Relaxed crystal structures

MnVO4 (Cmcm), relaxed in r2SCAN:
{"group": "Cmcm", "cell": {"a": 5.574, "b": 8.107, "c": 6.297}, "sites": [["Mn", "4a", 0, 0, 0], ["V", "4c", 0, 0.3523, 0.25], ["O", "8f", 0, 0.2276, 0.036], ["O", "8g", 0.2587, 0.4743, 0.25]]}

MnVO4 (C2/c), relaxed in r2SCAN:
{"group": "C2/c", "cell": {"a": 5.613, "b": 8.148, "c": 6.347, "beta": 95.02}, "sites": [["Mn", "4a", 0, 0, 0], ["V", "4e", 0, 0.3525, 0.25], ["O", "8f", 1.004, 0.2312, 0.0377], ["O", "8f", 0.26, 0.4746, 0.2678]]}
